Relaxed point defects in K2CuVSe4 (Fddd)

Each is one defect in a periodic cell, named by the atoms that it adds and removes. Nearby atoms may have rearranged, and its site needn't be the most stable one. Unless it was free, the lattice is the bulk crystal's, which may come from another functional.

K in place of one Se atom (Cu6K13Se23V6, charge +3), loosely relaxed in r2SCAN+rVV10:
48
Lattice="-8.3822 6.5863 0 -8.3822 -6.5863 0 0 6.5863 11.6139" pbc="T T T"
K -3.472 -1.594 1.346
K -6.347 5.011 1.287
Se -0.751 0.409 1.489
Se -6.093 -3.617 1.555
Se -6.344 0.338 1.555
Se -8.996 2.98 1.555
Se -3.371 3.053 1.609
K -9.028 -1.612 1.733
Se -11.888 0.21 1.707
V -13.21 1.619 2.931
Cu -16.007 1.661 2.873
Cu -10.434 1.653 2.933
V -7.653 1.676 2.884
Cu -4.869 1.683 2.878
V -2.058 1.679 2.883
Se -3.376 0.331 4.188
Se -6.343 3.043 4.174
Se -6.186 6.907 4.234
Se -8.936 0.36 4.27
Se -0.716 2.946 4.254
Se -11.925 2.969 4.25
K -9.074 4.941 4.365
K -6.197 -1.619 4.477
K -3.53 4.918 4.548
K -7.546 1.449 6.871
K -10.675 8.582 6.927
K -13.377 1.809 7.009
Se -8.065 6.638 7.18
Se -10.292 3.319 7.326
Se -10.759 -0.32 7.376
Se -16.063 3.826 7.367
Se -13.116 6.154 7.427
Se -5.091 3.602 7.494
V -9.363 5.117 8.248
Cu -6.375 5.416 8.202
V -14.688 5.041 8.712
V -3.695 4.992 8.738
Cu -0.791 5.098 8.745
Cu -11.87 4.709 8.817
Se -7.581 -0.068 9.94
Se -5.1 6.376 9.93
Se -13.538 3.616 10.087
Se -10.691 10.349 10.085
K -7.262 3.233 10.336
K -7.915 8.25 10.335
K -10.752 1.605 10.388
Se -10.079 5.413 10.361
K -12.663 7.772 10.396

K in place of one Se atom (Cu6K13Se23V6, charge +2, atomic moments summing to 0.9 μB), relaxed in r2SCAN+rVV10:
48
Lattice="-8.3822 6.5863 0 -8.3822 -6.5863 0 0 6.5863 11.6139" pbc="T T T"
K -3.401 -1.626 1.335
K -6.323 5.011 1.29
Se -0.752 0.489 1.421
Se -6.079 -3.485 1.583
Se -6.374 0.38 1.574
Se -8.989 3.037 1.584
Se -3.396 3.109 1.581
K -9.111 -1.474 1.684
Se -11.92 0.313 1.685
V -2.073 1.736 2.849
Cu -16.036 1.759 2.828
V -13.235 1.695 2.947
V -7.667 1.717 2.92
Cu -4.869 1.714 2.878
Cu -10.454 1.723 2.959
Se -3.354 0.351 4.148
Se -9.14 -3.552 4.213
Se -6.342 3.057 4.214
Se -6.235 6.958 4.188
Se -8.971 0.397 4.292
Se -11.945 3.004 4.313
K -9.088 4.945 4.413
K -6.216 -1.575 4.479
K -3.542 4.962 4.555
K -7.549 1.446 6.917
K -10.51 8.388 6.934
K -13.346 1.719 7.034
Se -7.866 6.461 7.2
Se -16.013 3.727 7.331
Se -10.751 -0.361 7.443
Se -4.926 3.452 7.425
Se -13.147 6.136 7.39
Se -10.271 3.312 7.484
Cu -6.286 5.137 8.278
V -9.176 5.053 8.408
V -14.652 4.965 8.67
Cu -0.751 5.004 8.714
Cu -11.852 4.7 8.809
V -3.618 4.826 8.76
Se -7.566 -0.176 9.929
Se -13.49 3.561 10.076
Se -5.084 6.061 10.06
Se -10.577 10.172 10.051
Se -10.181 5.802 10.283
K -7.791 8.253 10.346
K -10.965 1.471 10.393
K -12.839 7.864 10.358
K -7.816 2.944 10.691

Cu in place of one Se atom (Cu7K12Se23V6, charge +1), relaxed in r2SCAN+rVV10:
48
Lattice="-8.3822 6.5863 0 -8.3822 -6.5863 0 0 6.5863 11.6139" pbc="T T T"
Se -6.467 -3.592 1.122
K -3.632 -1.592 1.233
K -6.384 4.949 1.262
Se -12.074 0.36 1.512
Se -9.067 3.017 1.538
K -9.273 -1.534 1.583
Se -0.945 0.229 1.634
Se -3.502 2.98 1.588
Se -6.506 0.311 1.663
V -13.455 1.774 2.644
Cu -16.214 1.737 2.709
Cu -10.636 1.751 2.84
V -7.811 1.72 2.932
Cu -5.016 1.694 2.944
V -2.213 1.65 2.929
Se -12.2 3.146 4
Se -6.315 7.069 4.053
Se -0.855 3.01 4.202
Se -6.489 3.087 4.225
Se -3.527 0.388 4.304
Se -9.19 0.478 4.291
K -3.636 4.955 4.531
K -6.457 -1.568 4.557
K -9.267 4.873 4.583
K -7.464 1.512 7.035
K -13.15 1.696 7.003
K -10.34 8.237 7.089
Se -10.518 -0.371 7.392
Se -4.729 3.507 7.431
Se -15.883 3.564 7.409
Se -13.112 6.073 7.409
Se -7.68 6.148 7.423
Se -10.126 3.34 7.654
Cu -6.154 4.842 8.739
V -14.541 4.872 8.741
V -3.405 4.883 8.741
Cu -0.586 4.951 8.718
V -8.891 4.859 8.815
Cu -11.715 4.738 8.852
Se -4.764 6.221 10.042
Se -15.837 6.326 9.987
Se -13.321 3.501 10.107
Se -10.447 10.175 10.057
Se -10.192 6.067 10.209
K -13.019 8.078 10.191
K -7.62 8.183 10.363
K -10.4 1.558 10.451
Cu -7.347 3.843 10.604

Cu in place of one Se atom (Cu7K12Se23V6, charge +3), relaxed in r2SCAN+rVV10:
48
Lattice="-8.3822 6.5863 0 -8.3822 -6.5863 0 0 6.5863 11.6139" pbc="T T T"
Se -6.355 -3.622 1.189
K -3.337 -1.684 1.336
K -6.327 4.917 1.267
K -9.315 -1.632 1.522
Se -6.504 0.235 1.517
Se -12.043 0.333 1.536
Se -3.499 2.895 1.52
Se -0.806 0.275 1.599
Se -9.028 2.973 1.551
V -13.365 1.762 2.724
Cu -4.97 1.559 2.845
Cu -10.573 1.686 2.85
Cu -16.157 1.774 2.783
V -7.789 1.604 2.881
V -2.168 1.609 2.878
Se -12.072 3.075 4.085
Se -6.277 7.078 4.112
Se -9.147 0.336 4.223
Se -3.474 0.285 4.211
Se -6.422 2.882 4.198
Se -0.886 2.991 4.197
K -6.398 -1.656 4.478
K -9.117 4.869 4.524
K -3.661 4.932 4.5
K -7.593 1.378 6.954
K -13.251 1.74 6.959
K -10.506 8.263 7.012
Se -15.998 3.605 7.35
Se -10.648 -0.385 7.45
Se -4.933 3.555 7.449
Se -13.207 6.107 7.378
Se -7.809 6.234 7.389
Se -10.187 3.362 7.616
V -3.525 4.832 8.748
V -14.632 4.874 8.689
Cu -0.699 4.906 8.729
Cu -6.27 5.032 8.681
Cu -11.79 4.768 8.788
V -9.029 4.924 8.752
Se -13.379 3.493 10.026
Se -15.937 6.266 9.989
Se -10.575 10.115 10.04
Se -4.865 6.249 10.106
Se -10.307 6.107 10.159
K -13.175 8.054 10.252
K -7.74 8.295 10.316
K -10.452 1.504 10.444
Cu -6.177 4.943 11.54

Cu in place of one Se atom (Cu7K12Se23V6, charge +2, atomic moments summing to 0.9 μB), relaxed in r2SCAN+rVV10:
48
Lattice="-8.3822 6.5863 0 -8.3822 -6.5863 0 0 6.5863 11.6139" pbc="T T T"
Cu -6.088 -1.639 0.034
Se -6.36 -3.663 1.177
K -3.273 -1.704 1.34
K -6.355 4.926 1.255
K -9.302 -1.625 1.487
Se -12.036 0.31 1.544
Se -9.011 2.934 1.535
Se -6.478 0.198 1.6
Se -0.819 0.315 1.568
Se -3.519 2.932 1.555
V -13.364 1.742 2.718
Cu -16.162 1.771 2.803
V -7.775 1.602 2.91
Cu -4.964 1.569 2.899
V -2.176 1.631 2.878
Cu -10.567 1.669 2.857
Se -12.081 3.074 4.066
Se -6.278 7.056 4.103
Se -3.445 0.272 4.216
Se -6.433 2.924 4.212
Se -0.89 3.012 4.203
Se -9.143 0.342 4.253
K -6.403 -1.663 4.511
K -9.111 4.89 4.5
K -3.662 4.924 4.518
K -7.625 1.436 6.988
K -13.255 1.735 6.962
K -10.499 8.223 7.017
Se -7.717 6.269 7.348
Se -13.259 6.113 7.359
Se -7.629 10.162 7.361
Se -10.662 -0.395 7.455
Se -10.284 3.404 7.482
Se -4.912 3.523 7.475
V -9.103 4.981 8.606
V -14.664 4.878 8.685
Cu -0.707 4.898 8.728
Cu -6.206 5.073 8.666
Cu -11.856 4.76 8.774
V -3.505 4.805 8.771
Se -7.578 -0.296 9.975
Se -13.415 3.504 10.043
Se -10.548 10.064 10.031
Se -10.337 6.103 10.129
Se -4.817 6.22 10.16
K -13.153 8.013 10.245
K -7.718 8.222 10.319
K -10.46 1.613 10.406

V in place of one Se atom (Cu6K12Se23V7, charge +1, atomic moments summing to 1.7 μB), loosely relaxed in r2SCAN+rVV10:
48
Lattice="-8.3822 6.5863 0 -8.3822 -6.5863 0 0 6.5863 11.6139" pbc="T T T"
Se -6.292 -3.637 1.307
K -3.55 -1.687 1.319
K -6.29 4.962 1.273
Se -11.92 0.332 1.536
Se -0.852 0.271 1.6
Se -6.38 0.35 1.605
Se -8.992 3.013 1.551
K -9.112 -1.607 1.689
Se -3.401 3.033 1.665
V -13.294 1.708 2.737
Cu -16.07 1.661 2.795
Cu -10.484 1.699 2.883
V -7.703 1.692 2.911
V -2.108 1.642 2.952
Cu -4.908 1.683 2.958
Se -12.025 3.057 4.128
Se -6.156 6.924 4.051
Se -6.41 3.063 4.212
Se -3.436 0.346 4.297
Se -9.041 0.394 4.28
Se -0.735 2.947 4.254
K -6.281 -1.606 4.449
K -9.159 4.902 4.446
K -3.49 4.997 4.548
K -7.476 1.335 6.929
Se -7.788 6.737 6.937
K -13.264 1.859 6.956
K -10.499 8.433 7.011
Se -4.892 3.445 7.315
Se -15.972 3.847 7.358
Se -12.989 6.079 7.513
Se -10.84 -0.293 7.558
Cu -6.384 5.118 7.968
Se -9.807 3.111 8.236
V -9.025 5.287 8.247
V -3.705 4.792 8.752
V -14.578 4.98 8.77
Cu -0.756 5.062 8.784
Cu -11.681 4.69 8.957
V -7.88 4.289 9.946
Se -7.528 -0.171 10.01
Se -10.619 10.158 10.029
Se -13.393 3.514 10.109
Se -5.399 5.71 10.116
Se -9.854 5.96 10.344
K -13.028 8.002 10.324
K -7.714 8.342 10.304
K -2.577 7.844 10.609

V in place of one Se atom (Cu6K12Se23V7, charge -1), loosely relaxed in r2SCAN+rVV10:
48
Lattice="-8.3822 6.5863 0 -8.3822 -6.5863 0 0 6.5863 11.6139" pbc="T T T"
K -3.458 -1.722 1.319
K -6.297 4.984 1.28
Se -6.229 -3.596 1.428
K -9.061 -1.633 1.627
Se -11.922 0.319 1.584
Se -6.355 0.325 1.613
Se -0.811 0.289 1.588
Se -8.956 2.989 1.567
Se -3.389 3.015 1.612
Cu -16.056 1.669 2.829
V -13.267 1.707 2.832
Cu -10.465 1.687 2.913
V -7.671 1.668 2.929
Cu -4.882 1.679 2.936
V -2.088 1.656 2.931
Se -6.165 6.924 4.126
Se -11.956 3.042 4.216
Se -6.373 3.031 4.244
Se -0.737 2.974 4.245
Se -9.001 0.349 4.278
Se -3.399 0.345 4.283
K -6.214 -1.609 4.487
K -9.064 4.961 4.522
K -3.545 4.932 4.575
K -7.519 1.405 6.97
K -10.451 8.426 7.022
K -13.193 1.781 7.064
Se -7.607 6.751 7.099
Se -15.925 3.812 7.32
Se -10.724 -0.379 7.419
Se -4.938 3.434 7.487
Se -13.023 6.127 7.533
Se -10.138 3.174 7.815
V -9.117 5.343 8.218
Cu -6.474 4.981 8.448
Cu -0.705 5.022 8.73
V -3.564 4.787 8.759
V -14.606 4.988 8.757
Cu -11.778 4.662 8.961
V -8.613 4.075 9.572
Se -7.554 -0.146 9.985
Se -10.492 10.111 10.037
Se -13.474 3.508 10.142
Se -5.057 5.89 10.146
K -7.687 8.145 10.282
Se -10.134 5.875 10.358
K -13.113 8.142 10.363
K -10.807 1.313 10.483

V in place of one Se atom (Cu6K12Se23V7, charge +2, atomic moments summing to 0.9 μB), loosely relaxed in r2SCAN+rVV10:
48
Lattice="-8.3822 6.5863 0 -8.3822 -6.5863 0 0 6.5863 11.6139" pbc="T T T"
Se -6.314 -3.612 1.306
K -6.271 4.956 1.277
K -3.556 -1.679 1.353
Se -11.936 0.341 1.515
Se -9.002 3.024 1.527
Se -0.846 0.27 1.607
Se -6.384 0.366 1.581
Se -3.379 3.044 1.649
K -9.121 -1.594 1.781
V -13.302 1.717 2.726
Cu -16.071 1.665 2.793
Cu -10.487 1.697 2.85
V -7.705 1.713 2.889
Cu -4.9 1.701 2.935
V -2.103 1.651 2.948
Se -6.154 6.932 4.049
Se -12.021 3.044 4.123
Se -6.405 3.081 4.181
Se -9.036 0.429 4.279
Se -3.443 0.357 4.285
Se -0.725 2.94 4.262
K -6.267 -1.596 4.426
K -9.164 4.889 4.394
K -3.465 5.023 4.507
K -7.41 1.286 6.891
K -13.324 1.838 6.906
Se -7.848 6.684 6.93
K -10.505 8.475 6.963
Se -4.88 3.482 7.216
Se -15.966 3.863 7.334
Se -10.866 -0.279 7.595
Se -12.901 6.051 7.567
Cu -6.403 5.127 7.936
V -9.12 5.322 8.293
Se -9.64 3.085 8.4
V -3.741 4.773 8.727
V -14.546 4.94 8.764
Cu -0.777 5.027 8.784
Cu -11.65 4.555 8.944
Se -7.509 -0.226 9.999
Se -10.665 10.146 10.002
Se -13.384 3.451 10.098
V -7.846 4.41 10.073
Se -5.485 5.676 10.094
K -13.09 8.043 10.335
K -7.73 8.427 10.326
Se -9.796 5.979 10.448
K -2.602 7.779 10.657

V in place of one K atom (Cu6K11Se24V7, charge +4), relaxed in r2SCAN+rVV10:
48
Lattice="-8.3822 6.5863 0 -8.3822 -6.5863 0 0 6.5863 11.6139" pbc="T T T"
Se -11.892 0.555 1.242
K -6.14 4.825 1.216
K -9.007 -1.754 1.314
Se -8.854 2.895 1.332
K -3.501 -1.47 1.392
Se -6.189 -3.453 1.618
Se -6.287 0.266 1.57
Se -3.328 3.015 1.599
Se -9.126 6.862 1.596
Cu -10.405 1.718 2.719
Cu -15.987 1.622 2.845
V -13.216 1.808 2.83
V -7.613 1.511 2.862
V -2.029 1.648 2.927
Cu -4.829 1.661 2.885
Se -5.999 6.864 4.024
Se -9.074 0.266 4.094
Se -9.046 -3.653 4.243
Se -6.421 2.93 4.162
Se -11.826 3.003 4.16
Se -3.373 0.357 4.272
K -9.025 5.036 4.485
K -6.227 -1.602 4.643
K -3.438 4.776 4.554
K -7.851 1.596 7.016
K -10.411 8.261 7.021
K -13.239 1.638 7.078
Se -7.676 6.257 7.298
Se -10.498 -0.538 7.438
Se -4.842 3.536 7.404
Se -10.486 3.811 7.38
Se -7.566 10.153 7.444
Se -13.429 6.387 7.523
V -9.003 4.989 8.6
Cu -6.295 4.915 8.696
V -3.584 4.89 8.708
Cu -0.701 4.722 8.837
V -14.668 4.901 8.793
Cu -11.865 5.136 8.816
Se -13.239 3.603 10.011
Se -7.851 3.622 9.972
Se -4.832 6.265 9.979
Se -10.172 6.496 10.009
Se -16.079 6.086 10.176
Se -10.746 10.11 10.235
K -5.317 1.716 10.264
K -10.479 1.605 10.375
V -10.275 8.256 11.488

V in place of one K atom (Cu6K11Se24V7, charge +3, atomic moments summing to 1.1 μB), relaxed in r2SCAN+rVV10:
48
Lattice="-8.3822 6.5863 0 -8.3822 -6.5863 0 0 6.5863 11.6139" pbc="T T T"
K -6.181 4.852 1.192
K -8.979 -1.763 1.32
Se -11.867 0.436 1.336
K -3.468 -1.504 1.356
Se -8.886 2.927 1.396
Se -6.157 -3.498 1.595
Se -6.284 0.26 1.585
Se -3.331 3.013 1.601
Se -9.121 6.877 1.587
Cu -10.398 1.674 2.767
V -13.204 1.758 2.837
V -7.606 1.528 2.872
Cu -15.984 1.623 2.861
Cu -4.822 1.653 2.895
V -2.027 1.65 2.926
Se -9.021 0.265 4.141
Se -6.021 6.874 4.075
Se -9.05 -3.647 4.244
Se -11.833 2.989 4.164
Se -6.403 2.954 4.157
Se -3.359 0.346 4.271
K -9.024 5.032 4.505
K -6.2 -1.615 4.614
K -3.424 4.816 4.557
K -7.813 1.606 7.037
K -13.289 1.65 7.113
K -10.411 8.263 7.065
Se -7.714 6.271 7.333
Se -10.577 -0.405 7.44
Se -15.967 3.623 7.374
Se -4.839 3.574 7.383
Se -10.447 3.752 7.366
Se -13.392 6.368 7.477
V -9.031 4.983 8.637
Cu -0.71 4.842 8.748
V -14.685 4.929 8.736
Cu -6.301 4.924 8.699
V -3.572 4.904 8.718
Cu -11.895 5.031 8.78
Se -13.334 3.574 9.991
Se -7.837 3.616 9.986
Se -4.835 6.229 10.037
Se -10.321 6.378 10.041
Se -16.055 6.18 10.1
Se -10.611 10.118 10.116
K -5.232 1.725 10.241
K -10.51 1.639 10.354
V -10.291 8.237 11.516

V in place of one Cu atom (Cu5K12Se24V7, charge +1, atomic moments summing to 2.7 μB), relaxed in r2SCAN+rVV10:
48
Lattice="-8.3822 6.5863 0 -8.3822 -6.5863 0 0 6.5863 11.6139" pbc="T T T"
K -9.108 -1.584 1.224
K -3.487 -1.649 1.225
K -6.251 4.878 1.224
Se -6.201 -3.617 1.578
Se -11.893 0.296 1.574
Se -6.386 0.296 1.568
Se -0.777 0.326 1.578
Se -8.969 2.999 1.569
Se -3.464 2.998 1.573
V -16.062 1.647 2.902
V -13.146 1.647 2.901
Cu -10.411 1.647 2.902
V -7.678 1.646 2.901
Cu -4.944 1.645 2.902
V -2.214 1.646 2.901
Se -8.969 0.293 4.234
Se -3.462 0.291 4.229
Se -11.893 2.998 4.229
Se -6.386 2.995 4.235
Se -0.779 2.966 4.225
Se -6.201 6.911 4.225
K -6.251 -1.586 4.579
K -9.106 4.875 4.578
K -3.489 4.941 4.576
K -7.682 1.644 7.105
K -13.262 1.658 7.153
K -10.484 8.22 7.152
Se -10.564 -0.308 7.382
Se -15.975 3.61 7.369
Se -10.386 3.59 7.392
Se -4.798 3.6 7.379
Se -13.358 6.288 7.396
Se -7.769 6.269 7.372
V -14.669 4.939 8.708
Cu -11.869 4.938 8.708
V -9.078 4.939 8.708
Cu -6.28 4.939 8.709
V -3.491 4.939 8.708
Cu -0.693 4.938 8.709
Se -13.359 3.59 10.02
Se -7.77 3.609 10.044
Se -15.975 6.268 10.048
Se -10.387 6.288 10.023
Se -4.797 6.278 10.038
Se -10.565 10.184 10.034
K -10.484 1.657 10.263
K -13.264 8.22 10.264
K -7.682 8.232 10.311

One interstitial Cu atom (Cu13K24Se48V12, charge +1), relaxed in r2SCAN+rVV10:
97
Lattice="-5.5881 -13.1727 0 -8.3822 0 -11.6139 5.5881 -6.5863 -11.6139" pbc="T T T"
Se -6.201 -16.782 -21.655
Se -6.351 -12.943 -21.677
Se -3.404 -10.204 -21.682
Se -3.567 -6.256 -21.67
Cu -4.886 -11.563 -20.374
Cu -7.684 -18.109 -20.311
Se -6.403 -10.229 -19.073
Se -9.179 -16.779 -18.991
Se -3.409 -12.868 -19.009
Se -0.61 -6.273 -18.988
K -6.285 -14.841 -18.707
K -3.48 -8.234 -18.745
K -7.73 -11.549 -16.171
K -2.101 -11.526 -16.165
K -4.894 -18.113 -16.129
K -4.874 -4.946 -16.146
Se -7.58 -16.162 -15.858
Se -10.564 -13.487 -15.885
Se -4.826 -9.574 -15.883
Se -7.759 -6.903 -15.883
Se -2.022 -16.082 -15.811
Se -4.987 -13.458 -15.846
Se 0.796 -9.589 -15.846
Se -2.166 -6.981 -15.813
V -9.08 -8.233 -14.565
V -11.873 -14.816 -14.546
Cu -9.084 -14.83 -14.548
V -6.291 -14.81 -14.521
Cu -3.494 -14.751 -14.474
V -0.672 -14.773 -14.503
V -3.52 -8.287 -14.512
Cu -0.695 -8.305 -14.466
Cu -6.299 -8.243 -14.54
V 2.103 -8.23 -14.533
Se -4.973 -16.134 -13.185
Se -7.63 -13.503 -13.194
Se -2.222 -9.659 -13.151
Se -7.798 -9.576 -13.221
Se -4.812 -6.926 -13.205
Se 0.784 -6.912 -13.19
Se -4.981 -2.985 -13.216
Se -1.974 -13.405 -13.146
K 0.898 -11.575 -13.009
K -5.082 -11.482 -13.006
K -2.098 -18.113 -12.919
K -10.489 -11.53 -12.921
K -7.669 -4.931 -12.93
K -2.096 -4.935 -12.922
Cu -2.083 -11.532 -11.485
K -6.33 -14.852 -10.357
K 2.141 -8.204 -10.36
K -0.681 -14.906 -10.327
K -9.079 -8.239 -10.342
K -3.511 -8.155 -10.33
K -6.287 -1.645 -10.347
Se -3.644 -12.838 -10.178
Se -0.539 -10.206 -10.184
Se -9.169 -12.853 -10.051
Se -6.225 -10.115 -10.061
Se -6.37 -6.274 -10.052
Se -3.418 -3.625 -10.06
Se -3.412 -16.781 -10.045
Se -0.776 -6.276 -10.048
V 0.715 -11.596 -8.777
V -4.908 -11.459 -8.77
Cu -2.097 -11.512 -8.823
V -10.479 -11.528 -8.709
Cu -7.692 -11.486 -8.745
V -7.686 -4.944 -8.725
Cu -4.891 -4.947 -8.704
V -2.096 -4.94 -8.726
Cu 0.699 -4.943 -8.703
V 3.493 -4.943 -8.719
Se -0.655 -12.882 -7.474
Se -6.172 -12.827 -7.453
Se -3.544 -10.165 -7.465
Se -9.167 -10.189 -7.378
Se -3.393 -6.273 -7.38
Se 2.191 -6.294 -7.395
Se -6.381 -3.608 -7.391
Se -0.793 -3.587 -7.404
K -3.502 -14.841 -7.11
K -6.288 -8.21 -7.103
K -0.689 -8.216 -7.125
K -3.509 -1.652 -7.12
K -2.057 -4.918 -4.553
K -4.897 -11.516 -4.536
Se -7.783 -13.473 -4.265
Se -2.019 -9.561 -4.278
Se -4.961 -6.894 -4.257
Se 0.79 -2.976 -4.265
Cu -3.476 -8.225 -2.93
Cu -0.686 -1.621 -2.945
Se -4.795 -13.467 -1.607
Se -4.962 -9.548 -1.59
Se -1.98 -6.894 -1.606
Se -2.146 -2.949 -1.59

V in place of one Cu atom (Cu11K24Se48V13, charge +2, atomic moments summing to 1.9 μB), relaxed in r2SCAN+rVV10:
96
Lattice="-5.5881 -13.1727 0 -8.3822 0 -11.6139 5.5881 -6.5863 -11.6139" pbc="T T T"
Se -6.357 -12.873 -21.654
Se -3.418 -10.185 -21.652
Se -6.246 -16.803 -21.621
Se -3.526 -6.248 -21.622
V -7.679 -18.114 -20.318
Cu -4.888 -11.529 -20.308
Se -9.117 -16.804 -19.016
Se -3.383 -12.865 -18.997
Se -6.392 -10.192 -19
Se -0.654 -6.252 -19.019
K -6.214 -14.671 -18.636
K -3.56 -8.38 -18.635
K -7.686 -11.515 -16.117
K -2.081 -11.526 -16.116
K -4.882 -18.096 -16.02
K -4.906 -4.963 -16.023
Se -7.579 -16.147 -15.868
Se -2.001 -16.149 -15.868
Se 0.792 -9.565 -15.85
Se -7.767 -6.905 -15.871
Se -2.189 -6.895 -15.874
Se -10.565 -13.476 -15.847
Se -4.97 -13.455 -15.819
Se -4.801 -9.595 -15.824
V -11.867 -14.823 -14.521
Cu -9.072 -14.82 -14.539
V -6.282 -14.806 -14.515
Cu -3.488 -14.824 -14.531
V -0.697 -14.808 -14.524
V -9.08 -8.231 -14.527
Cu -6.285 -8.232 -14.529
V -3.487 -8.239 -14.52
Cu -0.693 -8.22 -14.537
V 2.103 -8.231 -14.519
Se -4.972 -16.145 -13.18
Se -7.605 -13.493 -13.18
Se -2.015 -13.462 -13.22
Se -7.772 -9.57 -13.2
Se -2.164 -9.553 -13.192
Se -4.8 -6.907 -13.189
Se 0.792 -6.895 -13.186
Se -4.96 -2.996 -13.21
K -2.096 -18.095 -13.014
K -10.465 -11.527 -13.017
K -4.882 -11.517 -12.902
K 0.712 -11.521 -12.936
K -7.692 -4.947 -12.932
K -2.097 -4.942 -12.907
K -0.759 -14.668 -10.406
K 2.054 -8.301 -10.381
K -9.033 -8.169 -10.393
K -6.227 -1.801 -10.393
K -6.282 -14.824 -10.33
K -3.484 -8.237 -10.335
Se -0.617 -10.233 -10.051
Se -3.453 -16.771 -10.022
Se -9.115 -12.868 -10.025
Se -3.58 -12.881 -10.028
Se -6.17 -10.183 -10.048
Se -0.805 -6.282 -10.046
Se -6.36 -6.238 -10.049
Se -3.398 -3.589 -10.026
V -10.347 -11.524 -8.704
Cu -7.623 -11.518 -8.716
V -4.873 -11.524 -8.704
Cu -2.091 -11.55 -8.697
V 0.697 -11.548 -8.715
V -7.679 -4.926 -8.714
Cu -4.889 -4.918 -8.693
V -2.107 -4.948 -8.702
Cu 0.645 -4.95 -8.707
V 3.37 -4.943 -8.703
Se -6.186 -12.855 -7.365
Se -0.603 -12.885 -7.374
Se -9.111 -10.17 -7.396
Se -3.563 -10.205 -7.372
Se -3.417 -6.266 -7.37
Se 2.136 -6.3 -7.397
Se -6.379 -3.584 -7.375
Se -0.795 -3.613 -7.362
K -0.749 -8.261 -7.099
K -6.228 -8.207 -7.096
K -3.519 -14.755 -7.036
K -3.457 -1.714 -7.037
K -4.883 -11.518 -4.497
K -2.1 -4.948 -4.497
Se -7.771 -13.475 -4.241
Se -2.008 -9.565 -4.246
Se -4.97 -6.902 -4.238
Se 0.792 -2.98 -4.236
Cu -3.492 -8.238 -2.911
Cu -0.69 -1.638 -2.916
Se -4.981 -9.56 -1.56
Se -2.01 -6.893 -1.59
Se -2.17 -2.974 -1.579
Se -4.792 -13.498 -1.55

One Cu vacancy (Cu11K24Se48V12, charge -1), loosely relaxed in r2SCAN+rVV10:
95
Lattice="-5.5881 -13.1727 0 -8.3822 0 -11.6139 5.5881 -6.5863 -11.6139" pbc="T T T"
Se -6.365 -12.864 -21.651
Se -6.142 -16.832 -21.641
Se -3.411 -10.178 -21.644
Se -3.613 -6.208 -21.634
Cu -4.893 -11.527 -20.312
Se -9.209 -16.836 -19.013
Se -3.404 -12.862 -18.989
Se -6.372 -10.19 -18.987
Se -0.558 -6.206 -19.01
K -6.323 -14.937 -18.762
K -3.452 -8.096 -18.757
K -4.877 -18.104 -16.191
K -4.897 -4.916 -16.175
K -7.675 -11.527 -16.139
K -2.101 -11.52 -16.131
Se -7.604 -16.156 -15.855
Se -4.973 -13.491 -15.881
Se -4.784 -9.544 -15.87
Se -1.988 -16.157 -15.84
Se -10.566 -13.466 -15.846
Se 0.798 -9.561 -15.85
Se -7.771 -6.873 -15.838
Se -2.172 -6.876 -15.848
V -11.875 -14.796 -14.51
Cu -9.08 -14.812 -14.529
V -6.282 -14.82 -14.539
Cu -3.483 -14.812 -14.535
V -0.685 -14.819 -14.509
V -9.068 -8.222 -14.513
Cu -6.273 -8.22 -14.536
V -3.483 -8.211 -14.525
Cu -0.691 -8.225 -14.532
V 2.099 -8.216 -14.518
Se -4.974 -16.151 -13.208
Se -7.582 -13.478 -13.206
Se -2.001 -13.498 -13.171
Se -7.748 -9.558 -13.194
Se -2.179 -9.556 -13.192
Se -4.799 -6.883 -13.194
Se 0.78 -6.881 -13.199
Se -4.981 -2.952 -13.171
K -4.872 -11.53 -12.912
K 0.698 -11.522 -12.888
K -7.688 -4.913 -12.889
K -2.109 -4.908 -12.909
K -2.097 -18.105 -12.841
K -10.452 -11.515 -12.846
K -0.636 -14.941 -10.27
K -6.271 -14.812 -10.314
K -9.08 -8.27 -10.304
K -3.486 -8.22 -10.318
K 2.096 -8.176 -10.304
K -6.333 -1.519 -10.273
Se -6.158 -10.188 -10.053
Se -3.451 -16.74 -10.03
Se -9.103 -12.882 -10.043
Se -3.548 -12.853 -10.039
Se -0.596 -10.18 -10.032
Se -6.382 -6.267 -10.039
Se -0.816 -6.248 -10.047
Se -3.43 -3.583 -10.03
V -10.426 -11.52 -8.711
Cu -7.64 -11.519 -8.714
V -4.856 -11.517 -8.71
Cu -2.072 -11.519 -8.7
V 0.709 -11.531 -8.705
V -7.694 -4.932 -8.704
Cu -4.911 -4.923 -8.699
V -2.123 -4.923 -8.703
Cu 0.666 -4.926 -8.698
V 3.455 -4.943 -8.708
Se -0.597 -12.867 -7.375
Se -6.158 -12.85 -7.374
Se -9.102 -10.159 -7.379
Se -3.555 -10.171 -7.377
Se -3.425 -6.265 -7.37
Se 2.127 -6.289 -7.362
Se -6.396 -3.59 -7.368
Se -0.816 -3.587 -7.372
K -3.466 -14.844 -7.106
K -6.286 -8.235 -7.109
K -0.681 -8.204 -7.111
K -3.504 -1.596 -7.11
K -4.874 -11.513 -4.514
K -2.097 -4.926 -4.506
Se -7.767 -13.466 -4.23
Se -1.987 -9.555 -4.242
Se -4.979 -6.882 -4.233
Se 0.789 -2.969 -4.225
Cu -3.478 -8.222 -2.921
Cu -0.698 -1.632 -2.904
Se -4.808 -13.462 -1.574
Se -4.949 -9.562 -1.578
Se -2.001 -6.894 -1.569
Se -2.186 -2.96 -1.561
